Relaxed structures from a DFT study of the reaction SiHCl2* → SiHCl* + Cl* (decomposition of an adsorbed fragment; the group's Cl moves to a surface Si atom that is three or more bonds from its site, and its Si atom bonds to a surface Si atom that is two bonds from its site) at the two atoms of one dimer (Si-SiHCl2 and Si-H) on otherwise clean Si(001)-2×1

They can include metastable forms and reference structures, such as a clean host or a free molecule. Learned potentials proposed many of the starting structures, and made any amorphous part.

A slab (Cl2H36Si113), relaxed in r2SCAN+rVV10 with the first 64 atoms held:
151
Lattice="15.3748 0 0 0 15.3748 0 0 0 25" pbc="T T F"
H 1.922 0.789 6
H 5.766 0.789 6
H 9.609 0.789 6
H 13.453 0.789 6
H 1.922 3.055 6
H 5.766 3.055 6
H 9.609 3.055 6
H 13.453 3.055 6
H 1.922 4.633 6
H 5.766 4.633 6
H 9.609 4.633 6
H 13.453 4.633 6
H 1.922 6.899 6
H 5.766 6.899 6
H 9.609 6.899 6
H 13.453 6.899 6
H 1.922 8.476 6
H 5.766 8.476 6
H 9.609 8.476 6
H 13.453 8.476 6
H 1.922 10.742 6
H 5.766 10.742 6
H 9.609 10.742 6
H 13.453 10.742 6
H 1.922 12.32 6
H 5.766 12.32 6
H 9.609 12.32 6
H 13.453 12.32 6
H 1.922 14.586 6
H 5.766 14.586 6
H 9.609 14.586 6
H 13.453 14.586 6
Si 1.922 1.922 6.968
Si 5.766 1.922 6.968
Si 9.609 1.922 6.968
Si 13.453 1.922 6.968
Si 1.922 5.766 6.968
Si 5.766 5.766 6.968
Si 9.609 5.766 6.968
Si 13.453 5.766 6.968
Si 1.922 9.609 6.968
Si 5.766 9.609 6.968
Si 9.609 9.609 6.968
Si 13.453 9.609 6.968
Si 1.922 13.453 6.968
Si 5.766 13.453 6.968
Si 9.609 13.453 6.968
Si 13.453 13.453 6.968
Si 0 1.922 8.327
Si 3.844 1.922 8.327
Si 7.687 1.922 8.327
Si 11.531 1.922 8.327
Si 0 5.766 8.327
Si 3.844 5.766 8.327
Si 7.687 5.766 8.327
Si 11.531 5.766 8.327
Si 0 9.609 8.327
Si 3.844 9.609 8.327
Si 7.687 9.609 8.327
Si 11.531 9.609 8.327
Si 0 13.453 8.327
Si 3.844 13.453 8.327
Si 7.687 13.453 8.327
Si 11.531 13.453 8.327
Si 15.309 0.001 9.682
Si 3.897 3.846 9.694
Si 7.666 3.845 9.694
Si 11.563 3.85 9.702
Si 15.345 3.844 9.692
Si 3.869 7.681 9.67
Si 7.638 7.686 9.676
Si 11.573 7.674 9.665
Si 15.327 7.684 9.673
Si 3.892 11.538 9.676
Si 7.664 11.535 9.675
Si 11.601 11.544 9.664
Si 15.367 11.534 9.684
Si 3.866 15.372 9.696
Si 7.631 15.371 9.696
Si 11.531 15.368 9.703
Si 1.887 0 10.942
Si 1.908 7.687 10.925
Si 9.611 7.656 10.906
Si 9.646 11.559 10.904
Si 1.936 3.847 10.956
Si 9.609 3.866 10.994
Si 1.95 11.526 10.96
Si 9.568 15.349 10.995
Si 13.422 0.005 11.145
Si 13.459 3.842 11.148
Si 5.743 7.674 11.118
Si 13.447 7.674 11.123
Si 13.483 11.544 11.122
Si 5.776 11.552 11.116
Si 5.793 3.846 11.154
Si 5.749 15.365 11.164
Si 9.717 9.608 12.126
Si 1.916 1.918 12.278
Si 9.593 1.92 12.296
Si 1.94 5.781 12.26
Si 9.591 5.803 12.329
Si 1.977 9.591 12.264
Si 9.552 13.409 12.326
Si 1.919 13.457 12.279
Si 5.744 9.616 12.468
Si 13.481 9.611 12.496
Si 13.461 13.454 12.548
Si 5.765 1.921 12.564
Si 13.444 1.922 12.567
Si 5.756 5.774 12.563
Si 13.415 5.766 12.554
Si 5.778 13.439 12.585
Si 7.865 9.621 13.475
Si 0.123 9.572 13.746
Si 11.453 9.604 13.703
Si 0.101 1.805 13.82
Si 7.785 1.824 13.835
Si 3.733 2.02 13.812
Si 11.412 2.027 13.825
Si 3.718 5.699 13.788
Si 11.386 5.734 13.833
Si 0.094 5.806 13.759
Si 3.76 9.668 13.796
Si 3.738 13.35 13.811
Si 11.423 13.398 13.788
Si 0.106 13.572 13.822
Si 7.751 5.886 13.883
Si 7.784 13.437 13.91
Si 1.031 3.815 14.538
Si 1.044 11.563 14.534
Si 10.496 0.013 14.563
Si 8.686 3.853 14.59
Si 2.85 15.371 14.561
Si 3.193 7.683 14.949
Si 0.784 7.691 15
Si 10.836 7.73 14.972
Si 8.44 7.905 14.986
Si 8.396 11.36 14.972
Si 10.788 11.462 14.977
Si 3.241 3.86 15.235
Si 10.906 3.869 15.236
Si 3.255 11.51 15.234
Si 8.291 15.351 15.25
Si 0.622 0.002 15.285
H 6.11 9.626 16.202
H 0.251 7.701 16.391
H 11.366 7.803 16.365
Si 7.586 9.626 16.414
H 11.35 11.437 16.358
Cl 3.904 7.639 16.904
Cl 7.924 9.624 18.451

A slab (Cl2H34Si113), relaxed in r2SCAN+rVV10 with the first 64 atoms held:
149
Lattice="15.3748 0 0 0 15.3748 0 0 0 25" pbc="T T F"
H 1.922 0.789 6
H 5.766 0.789 6
H 9.609 0.789 6
H 13.453 0.789 6
H 1.922 3.055 6
H 5.766 3.055 6
H 9.609 3.055 6
H 13.453 3.055 6
H 1.922 4.633 6
H 5.766 4.633 6
H 9.609 4.633 6
H 13.453 4.633 6
H 1.922 6.899 6
H 5.766 6.899 6
H 9.609 6.899 6
H 13.453 6.899 6
H 1.922 8.476 6
H 5.766 8.476 6
H 9.609 8.476 6
H 13.453 8.476 6
H 1.922 10.742 6
H 5.766 10.742 6
H 9.609 10.742 6
H 13.453 10.742 6
H 1.922 12.32 6
H 5.766 12.32 6
H 9.609 12.32 6
H 13.453 12.32 6
H 1.922 14.586 6
H 5.766 14.586 6
H 9.609 14.586 6
H 13.453 14.586 6
Si 1.922 1.922 6.968
Si 5.766 1.922 6.968
Si 9.609 1.922 6.968
Si 13.453 1.922 6.968
Si 1.922 5.766 6.968
Si 5.766 5.766 6.968
Si 9.609 5.766 6.968
Si 13.453 5.766 6.968
Si 1.922 9.609 6.968
Si 5.766 9.609 6.968
Si 9.609 9.609 6.968
Si 13.453 9.609 6.968
Si 1.922 13.453 6.968
Si 5.766 13.453 6.968
Si 9.609 13.453 6.968
Si 13.453 13.453 6.968
Si 0 1.922 8.327
Si 3.844 1.922 8.327
Si 7.687 1.922 8.327
Si 11.531 1.922 8.327
Si 0 5.766 8.327
Si 3.844 5.766 8.327
Si 7.687 5.766 8.327
Si 11.531 5.766 8.327
Si 0 9.609 8.327
Si 3.844 9.609 8.327
Si 7.687 9.609 8.327
Si 11.531 9.609 8.327
Si 0 13.453 8.327
Si 3.844 13.453 8.327
Si 7.687 13.453 8.327
Si 11.531 13.453 8.327
Si 15.31 0.001 9.681
Si 3.898 3.847 9.692
Si 7.665 3.845 9.691
Si 11.562 3.85 9.701
Si 15.346 3.844 9.693
Si 3.862 7.68 9.673
Si 7.634 7.686 9.674
Si 11.569 7.674 9.666
Si 15.327 7.683 9.674
Si 3.895 11.538 9.674
Si 7.671 11.536 9.678
Si 11.601 11.544 9.666
Si 15.369 11.533 9.685
Si 3.869 15.372 9.694
Si 7.631 15.37 9.694
Si 11.529 15.368 9.703
Si 1.891 0.001 10.939
Si 1.902 7.686 10.937
Si 9.607 7.657 10.905
Si 9.652 11.563 10.915
Si 1.938 3.848 10.955
Si 9.607 3.866 10.992
Si 1.954 11.525 10.959
Si 9.566 15.348 10.995
Si 13.423 0.006 11.142
Si 13.458 3.841 11.147
Si 5.738 7.672 11.115
Si 13.446 7.672 11.121
Si 13.483 11.545 11.121
Si 5.78 11.553 11.114
Si 5.793 3.845 11.151
Si 5.75 15.365 11.163
Si 9.714 9.607 12.129
Si 1.916 1.918 12.274
Si 9.59 1.921 12.291
Si 1.941 5.778 12.272
Si 9.587 5.803 12.327
Si 1.98 9.593 12.275
Si 9.554 13.413 12.342
Si 1.924 13.458 12.273
Si 5.743 9.615 12.463
Si 13.478 9.61 12.491
Si 13.469 13.456 12.546
Si 5.765 1.921 12.561
Si 13.443 1.921 12.566
Si 5.756 5.771 12.56
Si 13.407 5.765 12.552
Si 5.781 13.439 12.584
Si 7.858 9.619 13.474
Si 11.458 9.596 13.705
Si 0.103 1.804 13.815
Si 7.784 1.82 13.831
Si 3.734 2.023 13.807
Si 11.408 2.024 13.818
Si 3.724 5.692 13.792
Si 11.38 5.732 13.832
Si 0.078 5.799 13.766
Si 0.11 9.576 13.753
Si 3.769 9.671 13.8
Si 3.741 13.347 13.807
Si 11.442 13.406 13.799
Si 0.114 13.572 13.817
Si 7.749 5.886 13.881
Si 7.78 13.442 13.917
Si 1.029 3.814 14.539
Si 1.045 11.561 14.535
Si 10.496 0.011 14.569
Si 8.681 3.851 14.586
Si 2.854 15.371 14.551
Si 0.808 7.688 14.943
Si 3.211 7.681 14.946
Si 10.768 11.466 14.921
Si 10.833 7.726 14.976
Si 8.437 7.904 14.985
Si 8.386 11.361 14.972
Si 3.241 3.856 15.24
Si 10.901 3.864 15.23
Si 3.258 11.512 15.237
Si 0.627 0.002 15.281
Si 8.287 15.354 15.259
H 6.109 9.627 16.19
H 11.363 7.794 16.369
Si 7.582 9.625 16.413
Cl 3.921 7.639 16.9
Cl 7.909 9.621 18.45

A slab (Cl2H34Si113), relaxed in r2SCAN+rVV10 with the first 64 atoms held:
149
Lattice="15.3748 0 0 0 15.3748 0 0 0 25" pbc="T T F"
H 1.922 0.789 6
H 5.766 0.789 6
H 9.609 0.789 6
H 13.453 0.789 6
H 1.922 3.055 6
H 5.766 3.055 6
H 9.609 3.055 6
H 13.453 3.055 6
H 1.922 4.633 6
H 5.766 4.633 6
H 9.609 4.633 6
H 13.453 4.633 6
H 1.922 6.899 6
H 5.766 6.899 6
H 9.609 6.899 6
H 13.453 6.899 6
H 1.922 8.476 6
H 5.766 8.476 6
H 9.609 8.476 6
H 13.453 8.476 6
H 1.922 10.742 6
H 5.766 10.742 6
H 9.609 10.742 6
H 13.453 10.742 6
H 1.922 12.32 6
H 5.766 12.32 6
H 9.609 12.32 6
H 13.453 12.32 6
H 1.922 14.586 6
H 5.766 14.586 6
H 9.609 14.586 6
H 13.453 14.586 6
Si 1.922 1.922 6.968
Si 5.766 1.922 6.968
Si 9.609 1.922 6.968
Si 13.453 1.922 6.968
Si 1.922 5.766 6.968
Si 5.766 5.766 6.968
Si 9.609 5.766 6.968
Si 13.453 5.766 6.968
Si 1.922 9.609 6.968
Si 5.766 9.609 6.968
Si 9.609 9.609 6.968
Si 13.453 9.609 6.968
Si 1.922 13.453 6.968
Si 5.766 13.453 6.968
Si 9.609 13.453 6.968
Si 13.453 13.453 6.968
Si 0 1.922 8.327
Si 3.844 1.922 8.327
Si 7.687 1.922 8.327
Si 11.531 1.922 8.327
Si 0 5.766 8.327
Si 3.844 5.766 8.327
Si 7.687 5.766 8.327
Si 11.531 5.766 8.327
Si 0 9.609 8.327
Si 3.844 9.609 8.327
Si 7.687 9.609 8.327
Si 11.531 9.609 8.327
Si 0 13.453 8.327
Si 3.844 13.453 8.327
Si 7.687 13.453 8.327
Si 11.531 13.453 8.327
Si 3.875 0.002 9.7
Si 7.649 0.003 9.703
Si 11.548 0.008 9.697
Si 15.317 0.001 9.68
Si 3.885 3.837 9.665
Si 7.655 3.842 9.668
Si 11.593 3.83 9.674
Si 15.351 3.84 9.687
Si 3.87 7.695 9.681
Si 7.646 7.691 9.683
Si 11.585 7.698 9.66
Si 15.337 7.69 9.67
Si 3.896 11.528 9.684
Si 7.651 11.527 9.689
Si 11.549 11.524 9.709
Si 15.337 11.532 9.694
Si 1.895 0 10.942
Si 1.946 3.841 10.94
Si 9.625 3.812 10.903
Si 1.906 7.688 10.941
Si 9.632 7.715 10.905
Si 1.939 11.532 10.941
Si 9.597 0.023 10.996
Si 9.582 11.506 10.996
Si 13.436 0.004 11.14
Si 5.764 3.831 11.101
Si 13.472 3.83 11.144
Si 5.748 7.711 11.131
Si 13.459 7.692 11.113
Si 5.765 0.002 11.169
Si 5.778 11.522 11.15
Si 13.448 11.535 11.157
Si 9.71 5.763 12.125
Si 1.91 1.922 12.27
Si 9.59 1.964 12.331
Si 1.943 5.764 12.266
Si 1.918 9.609 12.267
Si 9.551 9.566 12.328
Si 1.915 13.452 12.27
Si 9.594 13.451 12.297
Si 5.741 5.76 12.464
Si 13.501 5.774 12.51
Si 13.458 9.595 12.542
Si 5.753 1.946 12.564
Si 13.434 1.914 12.57
Si 5.776 9.608 12.587
Si 5.762 13.441 12.565
Si 13.44 13.465 12.561
Si 7.858 5.77 13.479
Si 11.458 5.773 13.692
Si 0.096 1.811 13.811
Si 11.394 1.877 13.829
Si 3.723 2.039 13.805
Si 3.762 5.658 13.8
Si 0.127 5.871 13.793
Si 0.106 9.491 13.805
Si 11.423 9.543 13.788
Si 3.731 9.723 13.803
Si 3.728 13.342 13.806
Si 7.783 13.348 13.832
Si 0.098 13.563 13.806
Si 11.412 13.562 13.827
Si 7.748 2.044 13.884
Si 7.781 9.598 13.911
Si 2.855 0.002 14.54
Si 0.992 3.838 14.538
Si 2.866 7.686 14.532
Si 0.975 11.529 14.538
Si 8.674 0.006 14.587
Si 10.509 11.541 14.564
Si 10.839 3.885 14.938
Si 8.44 4.057 14.988
Si 8.386 7.512 14.972
Si 10.78 7.613 14.984
Si 10.892 0.025 15.239
Si 8.302 11.507 15.25
Si 3.218 3.852 15.266
Si 0.642 7.677 15.262
Si 3.197 11.531 15.266
Si 0.633 15.373 15.264
H 6.126 5.74 16.257
Si 7.609 5.776 16.433
H 11.339 7.589 16.365
Cl 11.609 3.989 16.867
Cl 7.992 5.786 18.46

A slab (Cl2H34Si113), relaxed in r2SCAN+rVV10 with the first 64 atoms held:
149
Lattice="15.3748 0 0 0 15.3748 0 0 0 25" pbc="T T F"
H 1.922 0.789 6
H 5.766 0.789 6
H 9.609 0.789 6
H 13.453 0.789 6
H 1.922 3.055 6
H 5.766 3.055 6
H 9.609 3.055 6
H 13.453 3.055 6
H 1.922 4.633 6
H 5.766 4.633 6
H 9.609 4.633 6
H 13.453 4.633 6
H 1.922 6.899 6
H 5.766 6.899 6
H 9.609 6.899 6
H 13.453 6.899 6
H 1.922 8.476 6
H 5.766 8.476 6
H 9.609 8.476 6
H 13.453 8.476 6
H 1.922 10.742 6
H 5.766 10.742 6
H 9.609 10.742 6
H 13.453 10.742 6
H 1.922 12.32 6
H 5.766 12.32 6
H 9.609 12.32 6
H 13.453 12.32 6
H 1.922 14.586 6
H 5.766 14.586 6
H 9.609 14.586 6
H 13.453 14.586 6
Si 1.922 1.922 6.968
Si 5.766 1.922 6.968
Si 9.609 1.922 6.968
Si 13.453 1.922 6.968
Si 1.922 5.766 6.968
Si 5.766 5.766 6.968
Si 9.609 5.766 6.968
Si 13.453 5.766 6.968
Si 1.922 9.609 6.968
Si 5.766 9.609 6.968
Si 9.609 9.609 6.968
Si 13.453 9.609 6.968
Si 1.922 13.453 6.968
Si 5.766 13.453 6.968
Si 9.609 13.453 6.968
Si 13.453 13.453 6.968
Si 0 1.922 8.327
Si 3.844 1.922 8.327
Si 7.687 1.922 8.327
Si 11.531 1.922 8.327
Si 0 5.766 8.327
Si 3.844 5.766 8.327
Si 7.687 5.766 8.327
Si 11.531 5.766 8.327
Si 0 9.609 8.327
Si 3.844 9.609 8.327
Si 7.687 9.609 8.327
Si 11.531 9.609 8.327
Si 0 13.453 8.327
Si 3.844 13.453 8.327
Si 7.687 13.453 8.327
Si 11.531 13.453 8.327
Si 3.873 0.002 9.686
Si 7.654 0.013 9.707
Si 11.561 0.01 9.698
Si 3.875 3.838 9.669
Si 7.643 3.841 9.67
Si 11.599 3.829 9.675
Si 15.363 3.838 9.683
Si 3.849 7.694 9.681
Si 7.621 7.688 9.674
Si 11.577 7.7 9.668
Si 15.334 7.692 9.67
Si 3.886 11.526 9.687
Si 7.656 11.526 9.694
Si 11.566 11.524 9.71
Si 15.343 11.532 9.694
Si 15.328 15.373 9.677
Si 9.621 3.829 10.896
Si 9.601 7.739 10.89
Si 1.906 15.371 10.938
Si 9.614 0.041 11.002
Si 1.942 3.858 10.96
Si 1.893 7.689 10.954
Si 1.934 11.519 10.955
Si 9.598 11.511 10.993
Si 5.755 3.838 11.109
Si 13.484 3.829 11.133
Si 5.73 7.701 11.124
Si 13.457 7.704 11.117
Si 5.778 11.508 11.145
Si 13.45 15.356 11.14
Si 5.759 0.003 11.151
Si 13.462 11.522 11.164
Si 9.675 5.783 12.105
Si 1.92 1.918 12.257
Si 1.95 5.773 12.287
Si 1.919 9.607 12.284
Si 9.589 9.573 12.342
Si 1.918 13.454 12.263
Si 9.648 13.462 12.288
Si 9.582 2.006 12.363
Si 13.498 1.904 12.545
Si 5.692 5.763 12.482
Si 13.553 5.771 12.489
Si 5.726 13.44 12.533
Si 5.724 1.936 12.552
Si 5.719 9.593 12.581
Si 13.466 9.593 12.572
Si 13.456 13.449 12.574
Si 7.824 5.762 13.47
Si 11.494 5.81 13.627
Si 0.136 1.809 13.815
Si 3.712 2.036 13.809
Si 3.719 5.733 13.821
Si 0.143 5.903 13.825
Si 0.115 9.467 13.834
Si 3.685 9.648 13.811
Si 11.416 9.601 13.815
Si 3.72 13.33 13.812
Si 7.76 13.432 13.772
Si 11.416 13.426 13.827
Si 0.12 13.545 13.807
Si 11.496 1.792 13.851
Si 7.709 2.018 13.888
Si 7.731 9.478 13.888
Si 10.696 3.838 14.524
Si 1.004 3.861 14.524
Si 1 11.501 14.528
Si 2.858 15.368 14.541
Si 8.719 0.023 14.578
Si 8.752 11.466 14.575
Si 8.384 4.028 14.975
Si 8.437 7.463 14.979
Si 10.827 7.617 14.973
Si 3.071 7.692 14.986
Si 3.223 3.87 15.232
Si 3.218 11.5 15.24
Si 10.956 11.506 15.156
Si 10.934 15.318 15.195
Si 0.647 7.683 15.326
Si 0.638 15.361 15.266
H 6.178 5.686 16.337
H 11.368 7.505 16.357
Si 7.659 5.765 16.462
Cl 4.016 7.733 16.857
Cl 8.155 5.741 18.459

A slab (Cl2H34Si113), relaxed in r2SCAN+rVV10 with the first 64 atoms held:
149
Lattice="15.3748 0 0 0 15.3748 0 0 0 25" pbc="T T F"
H 1.922 0.789 6
H 5.766 0.789 6
H 9.609 0.789 6
H 13.453 0.789 6
H 1.922 3.055 6
H 5.766 3.055 6
H 9.609 3.055 6
H 13.453 3.055 6
H 1.922 4.633 6
H 5.766 4.633 6
H 9.609 4.633 6
H 13.453 4.633 6
H 1.922 6.899 6
H 5.766 6.899 6
H 9.609 6.899 6
H 13.453 6.899 6
H 1.922 8.476 6
H 5.766 8.476 6
H 9.609 8.476 6
H 13.453 8.476 6
H 1.922 10.742 6
H 5.766 10.742 6
H 9.609 10.742 6
H 13.453 10.742 6
H 1.922 12.32 6
H 5.766 12.32 6
H 9.609 12.32 6
H 13.453 12.32 6
H 1.922 14.586 6
H 5.766 14.586 6
H 9.609 14.586 6
H 13.453 14.586 6
Si 1.922 1.922 6.968
Si 5.766 1.922 6.968
Si 9.609 1.922 6.968
Si 13.453 1.922 6.968
Si 1.922 5.766 6.968
Si 5.766 5.766 6.968
Si 9.609 5.766 6.968
Si 13.453 5.766 6.968
Si 1.922 9.609 6.968
Si 5.766 9.609 6.968
Si 9.609 9.609 6.968
Si 13.453 9.609 6.968
Si 1.922 13.453 6.968
Si 5.766 13.453 6.968
Si 9.609 13.453 6.968
Si 13.453 13.453 6.968
Si 0 1.922 8.327
Si 3.844 1.922 8.327
Si 7.687 1.922 8.327
Si 11.531 1.922 8.327
Si 0 5.766 8.327
Si 3.844 5.766 8.327
Si 7.687 5.766 8.327
Si 11.531 5.766 8.327
Si 0 9.609 8.327
Si 3.844 9.609 8.327
Si 7.687 9.609 8.327
Si 11.531 9.609 8.327
Si 0 13.453 8.327
Si 3.844 13.453 8.327
Si 7.687 13.453 8.327
Si 11.531 13.453 8.327
Si 3.877 0.002 9.696
Si 7.658 0.009 9.713
Si 11.533 0.009 9.71
Si 3.89 3.837 9.664
Si 7.661 3.84 9.67
Si 11.597 3.832 9.668
Si 15.361 3.84 9.678
Si 3.859 7.694 9.676
Si 7.637 7.689 9.677
Si 11.572 7.698 9.667
Si 15.328 7.692 9.672
Si 3.9 11.528 9.685
Si 7.662 11.528 9.688
Si 11.563 11.524 9.703
Si 15.343 11.53 9.692
Si 15.314 15.373 9.683
Si 1.95 3.842 10.939
Si 9.636 3.818 10.906
Si 1.899 7.693 10.941
Si 9.613 7.749 10.91
Si 1.945 11.531 10.942
Si 1.897 15.368 10.939
Si 9.595 0.022 11.043
Si 9.6 11.514 10.982
Si 5.767 3.83 11.103
Si 13.482 3.834 11.124
Si 5.736 7.714 11.116
Si 13.45 7.71 11.118
Si 5.785 11.521 11.145
Si 13.427 15.352 11.146
Si 13.462 11.523 11.154
Si 5.762 15.371 11.166
Si 9.677 5.778 12.105
Si 1.92 1.919 12.259
Si 1.94 5.766 12.261
Si 1.914 9.611 12.274
Si 9.592 9.593 12.333
Si 9.618 13.435 12.32
Si 1.918 13.45 12.274
Si 9.565 1.997 12.379
Si 13.493 1.915 12.536
Si 5.724 5.767 12.455
Si 13.518 5.773 12.487
Si 5.741 1.941 12.562
Si 5.772 9.603 12.573
Si 13.422 9.601 12.568
Si 5.763 13.436 12.564
Si 13.431 13.438 12.574
Si 7.833 5.78 13.48
Si 11.471 5.83 13.651
Si 0.124 1.803 13.812
Si 3.718 2.031 13.804
Si 3.754 5.663 13.797
Si 0.128 5.875 13.794
Si 0.09 9.498 13.801
Si 3.734 9.724 13.805
Si 11.39 9.676 13.826
Si 3.734 13.334 13.812
Si 11.408 13.268 13.841
Si 7.793 13.368 13.806
Si 0.098 13.549 13.802
Si 11.504 1.889 13.852
Si 7.716 2.023 13.907
Si 7.782 9.561 13.871
Si 0.997 3.842 14.533
Si 2.861 7.692 14.532
Si 0.983 11.521 14.542
Si 2.854 15.365 14.541
Si 10.657 3.891 14.596
Si 8.478 0 14.773
Si 10.727 15.304 14.793
Si 8.332 4.053 15.007
Si 8.422 7.517 14.953
Si 10.816 7.669 14.955
Si 8.53 11.477 15.055
Si 3.221 3.851 15.26
Si 0.637 7.686 15.258
Si 3.206 11.526 15.274
Si 10.94 11.47 15.32
Si 0.63 15.359 15.266
H 6.159 5.791 16.344
H 11.345 7.549 16.345
Si 7.647 5.842 16.456
Cl 7.577 11.518 16.914
Cl 8.133 5.838 18.459

A slab (Cl2H34Si113), relaxed in r2SCAN+rVV10 with the first 64 atoms held:
149
Lattice="15.3748 0 0 0 15.3748 0 0 0 25" pbc="T T F"
H 1.922 0.789 6
H 5.766 0.789 6
H 9.609 0.789 6
H 13.453 0.789 6
H 1.922 3.055 6
H 5.766 3.055 6
H 9.609 3.055 6
H 13.453 3.055 6
H 1.922 4.633 6
H 5.766 4.633 6
H 9.609 4.633 6
H 13.453 4.633 6
H 1.922 6.899 6
H 5.766 6.899 6
H 9.609 6.899 6
H 13.453 6.899 6
H 1.922 8.476 6
H 5.766 8.476 6
H 9.609 8.476 6
H 13.453 8.476 6
H 1.922 10.742 6
H 5.766 10.742 6
H 9.609 10.742 6
H 13.453 10.742 6
H 1.922 12.32 6
H 5.766 12.32 6
H 9.609 12.32 6
H 13.453 12.32 6
H 1.922 14.586 6
H 5.766 14.586 6
H 9.609 14.586 6
H 13.453 14.586 6
Si 1.922 1.922 6.968
Si 5.766 1.922 6.968
Si 9.609 1.922 6.968
Si 13.453 1.922 6.968
Si 1.922 5.766 6.968
Si 5.766 5.766 6.968
Si 9.609 5.766 6.968
Si 13.453 5.766 6.968
Si 1.922 9.609 6.968
Si 5.766 9.609 6.968
Si 9.609 9.609 6.968
Si 13.453 9.609 6.968
Si 1.922 13.453 6.968
Si 5.766 13.453 6.968
Si 9.609 13.453 6.968
Si 13.453 13.453 6.968
Si 0 1.922 8.327
Si 3.844 1.922 8.327
Si 7.687 1.922 8.327
Si 11.531 1.922 8.327
Si 0 5.766 8.327
Si 3.844 5.766 8.327
Si 7.687 5.766 8.327
Si 11.531 5.766 8.327
Si 0 9.609 8.327
Si 3.844 9.609 8.327
Si 7.687 9.609 8.327
Si 11.531 9.609 8.327
Si 0 13.453 8.327
Si 3.844 13.453 8.327
Si 7.687 13.453 8.327
Si 11.531 13.453 8.327
Si 3.87 0.003 9.694
Si 7.636 0.002 9.701
Si 11.524 0.006 9.706
Si 15.313 0.001 9.679
Si 3.899 3.835 9.669
Si 7.67 3.84 9.678
Si 11.603 3.833 9.669
Si 15.362 3.841 9.684
Si 3.859 7.694 9.673
Si 7.641 7.692 9.681
Si 11.572 7.7 9.668
Si 15.328 7.69 9.673
Si 3.903 11.529 9.685
Si 7.662 11.529 9.69
Si 11.563 11.523 9.701
Si 15.347 11.53 9.69
Si 1.892 -0.001 10.939
Si 1.956 3.842 10.94
Si 9.65 3.813 10.914
Si 1.9 7.688 10.939
Si 9.617 7.724 10.921
Si 1.945 11.532 10.941
Si 9.568 0.017 11.016
Si 9.605 11.506 10.985
Si 13.423 0.003 11.133
Si 5.777 3.821 11.114
Si 13.484 3.84 11.133
Si 5.734 7.704 11.112
Si 13.448 7.693 11.12
Si 13.461 11.526 11.147
Si 5.748 0.008 11.164
Si 5.787 11.53 11.151
Si 9.712 5.766 12.134
Si 1.917 1.92 12.267
Si 9.547 1.967 12.348
Si 1.944 5.765 12.265
Si 1.915 9.609 12.267
Si 9.569 9.586 12.332
Si 9.564 13.432 12.301
Si 1.917 13.454 12.268
Si 13.461 1.921 12.547
Si 5.74 5.763 12.458
Si 13.498 5.771 12.516
Si 13.459 13.459 12.542
Si 5.772 1.936 12.584
Si 5.755 9.598 12.559
Si 13.451 9.598 12.551
Si 5.761 13.453 12.562
Si 7.852 5.766 13.477
Si 11.459 5.778 13.708
Si 0.108 1.81 13.81
Si 3.729 2.031 13.803
Si 11.433 1.978 13.808
Si 3.765 5.659 13.798
Si 0.129 5.873 13.792
Si 0.104 9.492 13.804
Si 11.413 9.585 13.796
Si 3.728 9.72 13.801
Si 3.73 13.347 13.805
Si 11.429 13.411 13.788
Si 7.78 13.5 13.826
Si 0.104 13.561 13.805
Si 7.768 1.943 13.92
Si 7.751 9.531 13.869
Si 2.848 0.002 14.543
Si 0.999 3.841 14.534
Si 2.865 7.684 14.533
Si 0.983 11.526 14.535
Si 10.463 0.009 14.571
Si 10.754 3.917 14.924
Si 8.369 4.026 14.98
Si 8.405 7.498 14.977
Si 10.802 7.637 14.978
Si 8.347 11.522 15
Si 10.75 11.506 14.962
Si 8.259 0.004 15.215
Si 3.223 3.848 15.258
Si 0.641 7.679 15.262
Si 3.204 11.532 15.262
Si 0.622 15.371 15.27
H 6.102 5.781 16.244
Si 7.586 5.775 16.421
H 11.342 7.594 16.368
Cl 7.621 11.523 16.945
Cl 7.968 5.782 18.45
